Orthorhombic V11Ru from first principles

The starting structure is a guess, made by putting other elements into another crystal's structure, and relaxing or resizing it with learned potentials.

Method
Structure relaxed by r2SCAN in our DFT code. Also run on that structure: the hybrid HSE06 (our DFT code). Relaxed separately: PBEsol (our DFT code) and the machine-learned potential PET-MAD-S 1.6.

Computing times, on virtual CPUs of a shared AMD EPYC server
Method | k-points | One run
r2SCAN (our DFT code) | 8×8×8 | 1.8 min on 1 CPU
r2SCAN (VASP) | 8×8×8 | not given
PBEsol (our DFT code) | 8×8×8 | 72 s on 1 CPU
r2SCAN+SOC (our DFT code) | 8×8×8 | 83 s on 4 CPUs
HSE06 (our DFT code) | 8×8×8 | 58 s on 16 CPUs
PET-MAD-S 1.6 | n/a | under 1 s on 1 CPU
One run is the wall time to compute the 12-atom cell from scratch, at fixed geometry with those k-points, plus any analysis of its bands, orbitals and charges, which differs between methods.

HSE06 tends to make a metal's bands too wide and its moments too large, so a GGA is often nearer to measurement. The density of states is a broadened average over interpolated bands, and can be 20% or more from the value at the Fermi level itself.

Structure
The crystal is orthorhombic, Immm (No. 71), with a = 4.221 Å, b = 5.963 Å, c = 12.587 Å. Its sites are V 2a (0, 0, 0), 4h (1/2, 0.250, 0), 4i (0, 0, 0.3298), 4j (1/2, 0, 0.1651), 8l (0, 0.250, 0.1664); Ru 2d (0, 1/2, 0).

Properties
Property | r2SCAN | HSE06 | PBEsol | PET-MAD-S 1.6
Formation energy (eV/atom) | −0.133 | n/a | −0.120 | −0.130
Volume per atom (Å³) | 13.20 | n/a | 12.91 | 13.37
Bulk modulus (GPa) | n/a | n/a | 212 | 144
Density of states within 0.4 eV of E_F (states/eV per atom) | 1.30 | 1.03 | 1.31 | n/a
Shear modulus (GPa) | n/a | n/a | 56 | 41
Debye temperature from elasticity (K) | n/a | n/a | 402 | 348
Highest phonon at Γ (cm⁻¹) | n/a | n/a | 294 | 266

It has no band gap in r2SCAN, and the states at the Fermi level are mainly V d. It has none in HSE06 either.

Stability
At 0 K, PBEsol finds no imaginary vibration at the zone centre.